Relaxed structures from a DFT study of atomic H adsorbed on Si-terminated C54-TiSi2(111) precovered with 7.3 Cl per nm²

They can include metastable forms and reference structures, such as a clean host or a free molecule. Learned potentials proposed many of the starting structures, and made any amorphous part.

A slab (Cl10HSi48Ti24), relaxed in rev-vdW-DF2 with the first 30 atoms held:
83
Lattice="11.8869 0 0 -3.2621 11.4608 0 0 0 22.5" pbc="T T F"
Si 0.07 2.651 6
Si 6.014 2.651 6
Si 2.945 6.471 6
Si 8.889 6.471 6
Si -0.123 10.292 6
Si 5.82 10.292 6
Si 3.042 1.896 6.934
Si 8.986 1.896 6.934
Si -0.026 5.716 6.934
Si 5.917 5.716 6.934
Si 2.849 9.536 6.934
Si 8.792 9.536 6.934
Ti 5.072 0.384 7.256
Ti 11.016 0.384 7.256
Ti 2.004 4.204 7.256
Ti 7.947 4.204 7.256
Ti -1.065 8.024 7.256
Ti 4.879 8.024 7.256
Ti -0.968 3.448 8.19
Ti 4.975 3.448 8.19
Ti 1.907 7.269 8.19
Ti 7.85 7.269 8.19
Ti -1.162 11.089 8.19
Ti 4.782 11.089 8.19
Si 1.062 1.936 8.512
Si 7.005 1.936 8.512
Si 3.937 5.757 8.512
Si 9.88 5.757 8.512
Si 0.868 9.577 8.512
Si 6.812 9.577 8.512
Si 3.996 1.181 9.41
Si 9.928 1.22 9.43
Si 6.897 5.027 9.422
Si 3.812 8.848 9.426
Si 0.964 5.01 9.459
Si -2.141 8.841 9.473
Si 2.955 3.446 9.7
Si 8.861 3.47 9.725
Si 5.786 7.25 9.699
Si -0.135 7.258 9.704
Si 2.736 11.09 9.707
Si 8.648 11.118 9.722
Si 5.89 2.659 10.57
Si -0.209 10.327 10.65
Si 5.685 10.36 10.552
Si 0.001 2.669 10.661
Si 2.903 6.507 10.718
Si 8.837 6.538 10.754
Ti 2.045 1.178 11.005
Ti 4.903 4.94 11.008
Ti 1.817 8.823 11.043
Ti 7.937 1.183 11.107
Ti -1.068 4.963 11.098
Ti 7.679 8.831 11.08
Ti 4.929 0.294 11.938
Ti 1.953 4.17 11.898
Ti -1.147 8.04 11.91
Ti 4.761 8.024 11.927
Ti 10.938 0.395 11.982
Ti 7.727 4.106 11.966
Si 0.853 6.512 12.009
Si 6.779 6.521 12.016
Si -2.215 10.29 12.147
Si 4.03 2.672 12.192
Si 9.893 2.673 12.16
Si 3.788 10.357 12.191
Si 6.338 2.209 13.101
Si 6.063 10.073 13.066
Si 9.794 5.483 13.211
Si 0.001 3.365 13.312
Si 0.511 9.391 13.299
Si 3.981 5.172 13.368
H 2.389 4.976 13.567
Cl -2.826 11.451 14.033
Cl 3.747 0 14.082
Cl 3.991 7.282 14.139
Cl 9.714 7.381 14.219
Cl 8.329 4.46 14.433
Cl 6.772 1.561 15.066
Cl 1.117 8.555 15.13
Cl 4.566 4.353 15.203
Cl 6.199 9.871 15.16
Cl -0.216 3.579 15.41

A slab (Cl10HSi48Ti24), relaxed in rev-vdW-DF2 with the first 30 atoms held:
83
Lattice="11.8869 0 0 -3.2621 11.4608 0 0 0 22.5" pbc="T T F"
Si 0.07 2.651 6
Si 6.014 2.651 6
Si 2.945 6.471 6
Si 8.889 6.471 6
Si -0.123 10.292 6
Si 5.82 10.292 6
Si 3.042 1.896 6.934
Si 8.986 1.896 6.934
Si -0.026 5.716 6.934
Si 5.917 5.716 6.934
Si 2.849 9.536 6.934
Si 8.792 9.536 6.934
Ti 5.072 0.384 7.256
Ti 11.016 0.384 7.256
Ti 2.004 4.204 7.256
Ti 7.947 4.204 7.256
Ti -1.065 8.024 7.256
Ti 4.879 8.024 7.256
Ti -0.968 3.448 8.19
Ti 4.975 3.448 8.19
Ti 1.907 7.269 8.19
Ti 7.85 7.269 8.19
Ti -1.162 11.089 8.19
Ti 4.782 11.089 8.19
Si 1.062 1.936 8.512
Si 7.005 1.936 8.512
Si 3.937 5.757 8.512
Si 9.88 5.757 8.512
Si 0.868 9.577 8.512
Si 6.812 9.577 8.512
Si 9.91 1.218 9.441
Si 6.89 5.041 9.409
Si 3.799 8.852 9.434
Si 3.968 1.201 9.459
Si 0.963 5.025 9.466
Si -2.139 8.843 9.48
Si 2.968 3.475 9.726
Si 8.859 3.475 9.739
Si -0.132 7.255 9.72
Si 5.796 7.258 9.718
Si 2.731 11.1 9.699
Si 8.634 11.114 9.727
Si -0.006 2.674 10.55
Si 5.914 2.687 10.569
Si 8.821 6.573 10.612
Si -0.274 10.324 10.579
Si 5.681 10.335 10.556
Si 2.897 6.551 10.711
Ti 4.939 5.013 11.01
Ti 1.781 8.852 11.048
Ti 7.951 1.155 11.148
Ti -1.064 4.96 11.133
Ti 7.665 8.809 11.063
Ti 2.056 1.21 11.258
Ti 4.895 0.345 11.883
Ti 2.002 4.243 11.916
Ti -1.161 8.032 11.933
Ti 4.787 8.025 11.942
Ti 10.919 0.363 12.007
Ti 7.73 4.067 12.026
Si 0.851 6.533 12.059
Si 3.69 10.338 12.147
Si 9.911 2.68 12.15
Si 4.122 2.819 12.213
Si 6.924 6.53 12.185
Si -2.29 10.249 12.197
Si 6.326 2.178 13.148
Si 0.243 2.674 13.072
Si 9.296 5.781 13.06
Si 5.875 10.261 13.111
Si 0.413 9.555 13.208
Si 4.032 5.325 13.377
Cl 3.124 0.359 13.583
H 2.459 5.075 13.577
Cl 3.857 7.415 14.151
Cl 8.748 10.973 14.185
Cl 9.75 7.447 14.332
Cl 8.605 4.292 14.566
Cl 6.548 1.478 15.118
Cl 0.44 2.882 15.164
Cl 4.716 4.544 15.185
Cl 1.024 9.26 15.182
Cl 5.734 10.128 15.213

A slab (Cl10HSi48Ti24), relaxed in rev-vdW-DF2 with the first 30 atoms held:
83
Lattice="11.8869 0 0 -3.2621 11.4608 0 0 0 22.5" pbc="T T F"
Si 0.07 2.651 6
Si 6.014 2.651 6
Si 2.945 6.471 6
Si 8.889 6.471 6
Si -0.123 10.292 6
Si 5.82 10.292 6
Si 3.042 1.896 6.934
Si 8.986 1.896 6.934
Si -0.026 5.716 6.934
Si 5.917 5.716 6.934
Si 2.849 9.536 6.934
Si 8.792 9.536 6.934
Ti 5.072 0.384 7.256
Ti 11.016 0.384 7.256
Ti 2.004 4.204 7.256
Ti 7.947 4.204 7.256
Ti -1.065 8.024 7.256
Ti 4.879 8.024 7.256
Ti -0.968 3.448 8.19
Ti 4.975 3.448 8.19
Ti 1.907 7.269 8.19
Ti 7.85 7.269 8.19
Ti -1.162 11.089 8.19
Ti 4.782 11.089 8.19
Si 1.062 1.936 8.512
Si 7.005 1.936 8.512
Si 3.937 5.757 8.512
Si 9.88 5.757 8.512
Si 0.868 9.577 8.512
Si 6.812 9.577 8.512
Si 9.897 1.202 9.412
Si 0.933 5.041 9.428
Si 3.804 8.872 9.426
Si 3.989 1.19 9.451
Si 6.856 5.014 9.478
Si -2.117 8.83 9.45
Si 2.898 3.455 9.674
Si 8.873 3.479 9.732
Si -0.123 7.286 9.726
Si 5.752 7.278 9.695
Si 2.739 11.11 9.733
Si 8.617 11.09 9.684
Si -0.085 2.698 10.48
Si 5.896 2.659 10.584
Si 2.849 6.509 10.558
Si 8.875 6.527 10.649
Si 5.702 10.347 10.591
Si -0.179 10.32 10.66
Ti 1.918 1.144 11.005
Ti 7.753 8.83 10.994
Ti -0.999 4.995 11.113
Ti 1.865 8.808 11.112
Ti 7.961 1.195 11.159
Ti 4.87 4.974 11.195
Ti 4.88 0.34 11.947
Ti 1.927 4.231 11.913
Ti 7.763 4.152 11.938
Ti 10.941 0.342 11.968
Si 3.864 2.636 11.973
Ti -1.195 7.936 11.99
Ti 4.84 8.084 11.963
Si 6.87 6.573 12.063
Si 9.847 2.718 12.223
Si 0.924 6.529 12.214
Si -2.19 10.284 12.158
Si 3.694 10.348 12.21
Si 0.263 2.514 12.824
Si 3.205 6.289 13.042
Si 6.448 1.889 13.237
Si 5.817 10.519 13.198
Si 9.483 5.44 13.329
Si 0.497 9.336 13.323
Cl 5.885 4.164 13.568
Cl 6.127 7.375 14.063
Cl 9.468 7.543 14.095
Cl 0.383 11.436 14.067
Cl -2.989 10.934 14.165
Cl 1.523 3.465 14.399
H 3.361 6.271 14.548
Cl 10.193 4.648 15.149
Cl 1.271 8.589 15.134
Cl 6.913 1.678 15.256
Cl 5.743 10.463 15.302

A slab (Cl10HSi48Ti24), relaxed in rev-vdW-DF2 with the first 30 atoms held:
83
Lattice="11.8869 0 0 -3.2621 11.4608 0 0 0 22.5" pbc="T T F"
Si 0.07 2.651 6
Si 6.014 2.651 6
Si 2.945 6.471 6
Si 8.889 6.471 6
Si -0.123 10.292 6
Si 5.82 10.292 6
Si 3.042 1.896 6.934
Si 8.986 1.896 6.934
Si -0.026 5.716 6.934
Si 5.917 5.716 6.934
Si 2.849 9.536 6.934
Si 8.792 9.536 6.934
Ti 5.072 0.384 7.256
Ti 11.016 0.384 7.256
Ti 2.004 4.204 7.256
Ti 7.947 4.204 7.256
Ti -1.065 8.024 7.256
Ti 4.879 8.024 7.256
Ti -0.968 3.448 8.19
Ti 4.975 3.448 8.19
Ti 1.907 7.269 8.19
Ti 7.85 7.269 8.19
Ti -1.162 11.089 8.19
Ti 4.782 11.089 8.19
Si 1.062 1.936 8.512
Si 7.005 1.936 8.512
Si 3.937 5.757 8.512
Si 9.88 5.757 8.512
Si 0.868 9.577 8.512
Si 6.812 9.577 8.512
Si 3.987 1.195 9.448
Si 9.926 1.199 9.434
Si 6.894 5.057 9.422
Si 3.806 8.839 9.44
Si -2.133 8.868 9.413
Si 0.931 5.005 9.457
Si 2.934 3.454 9.734
Si 8.855 3.471 9.714
Si -0.176 7.291 9.709
Si 5.792 7.288 9.707
Si 2.743 11.071 9.697
Si 8.655 11.104 9.699
Si -0.055 2.623 10.638
Si 5.915 2.725 10.555
Si 8.832 6.568 10.564
Si -0.252 10.336 10.563
Si 5.704 10.332 10.678
Si 2.919 6.545 10.763
Ti 7.909 1.179 11.03
Ti 1.796 8.844 11.039
Ti 7.757 8.845 11.016
Ti -1.064 4.968 11.107
Ti 4.921 5.006 11.058
Ti 2.033 1.183 11.211
Ti 4.978 0.339 11.854
Ti 10.826 0.314 11.939
Ti 1.922 4.136 11.943
Ti 7.754 4.135 11.999
Si 0.846 6.489 12.023
Ti -1.139 8.041 11.99
Ti 4.788 8.039 11.965
Si 9.865 2.689 12.149
Si 6.869 6.566 12.092
Si -2.242 10.319 12.147
Si 4.161 2.701 12.2
Si 3.758 10.35 12.157
Si 9.11 6.19 13.001
Si 6.408 2.188 13.097
Si -0.11 10.533 13.134
Si 6.522 9.361 13.324
Si -0.364 3.818 13.392
Si 3.979 5.263 13.397
Cl 1.345 2.234 13.544
H 2.384 5.04 13.539
Cl 0.417 7.474 13.991
Cl 9.823 0.018 14.129
Cl 3.824 7.342 14.181
Cl 8.278 4.55 14.437
Cl 6.632 1.496 15.074
Cl 7.353 8.56 15.087
Cl 4.527 4.403 15.219
Cl -0.225 10.792 15.227
Cl -0.317 4.31 15.402

A slab (Cl10Si48Ti24), relaxed in rev-vdW-DF2 with the first 30 atoms held:
82
Lattice="11.8869 0 0 -3.2621 11.4608 0 0 0 22.5" pbc="T T F"
Si 0.07 2.651 6
Si 6.014 2.651 6
Si 2.945 6.471 6
Si 8.889 6.471 6
Si -0.123 10.292 6
Si 5.82 10.292 6
Si 3.042 1.896 6.934
Si 8.986 1.896 6.934
Si -0.026 5.716 6.934
Si 5.917 5.716 6.934
Si 2.849 9.536 6.934
Si 8.792 9.536 6.934
Ti 5.072 0.384 7.256
Ti 11.016 0.384 7.256
Ti 2.004 4.204 7.256
Ti 7.947 4.204 7.256
Ti -1.065 8.024 7.256
Ti 4.879 8.024 7.256
Ti -0.968 3.448 8.19
Ti 4.975 3.448 8.19
Ti 1.907 7.269 8.19
Ti 7.85 7.269 8.19
Ti -1.162 11.089 8.19
Ti 4.782 11.089 8.19
Si 1.062 1.936 8.512
Si 7.005 1.936 8.512
Si 3.937 5.757 8.512
Si 9.88 5.757 8.512
Si 0.868 9.577 8.512
Si 6.812 9.577 8.512
Si 3.989 1.195 9.449
Si 9.925 1.198 9.439
Si 6.882 5.054 9.423
Si 3.802 8.838 9.442
Si -2.127 8.862 9.414
Si 0.933 5.017 9.466
Si 2.926 3.441 9.716
Si 8.857 3.474 9.714
Si -0.167 7.279 9.735
Si 5.791 7.29 9.708
Si 2.742 11.075 9.695
Si 8.66 11.101 9.702
Si -0.055 2.619 10.64
Si 5.921 2.738 10.55
Si 8.824 6.551 10.567
Si -0.251 10.333 10.561
Si 2.881 6.539 10.69
Si 5.704 10.325 10.672
Ti 7.907 1.181 11.038
Ti 7.767 8.841 11.018
Ti -1.044 4.978 11.123
Ti 4.911 5.028 11.06
Ti 1.791 8.842 11.056
Ti 2.04 1.172 11.208
Ti 10.817 0.296 11.943
Ti 4.984 0.352 11.852
Ti 1.916 4.148 11.901
Ti 7.756 4.149 11.988
Ti -1.12 8.024 12.012
Ti 4.748 8.005 11.971
Si 6.846 6.574 12.118
Si 3.749 10.356 12.133
Si 4.139 2.713 12.176
Si 9.87 2.687 12.152
Si 0.904 6.464 12.182
Si -2.235 10.316 12.16
Si 9.088 6.207 13.004
Si 6.369 2.246 13.09
Si -0.088 10.509 13.122
Si 6.505 9.324 13.304
Si -0.358 3.806 13.405
Si 3.557 5.479 13.356
Cl 1.39 2.29 13.554
Cl 0.257 7.461 14.104
Cl 3.605 7.549 14.14
Cl 6.503 11.455 14.107
Cl 8.281 4.561 14.436
Cl 6.554 1.604 15.087
Cl 4.34 4.623 15.11
Cl 7.312 8.549 15.091
Cl -0.149 10.795 15.214
Cl -0.328 4.287 15.418
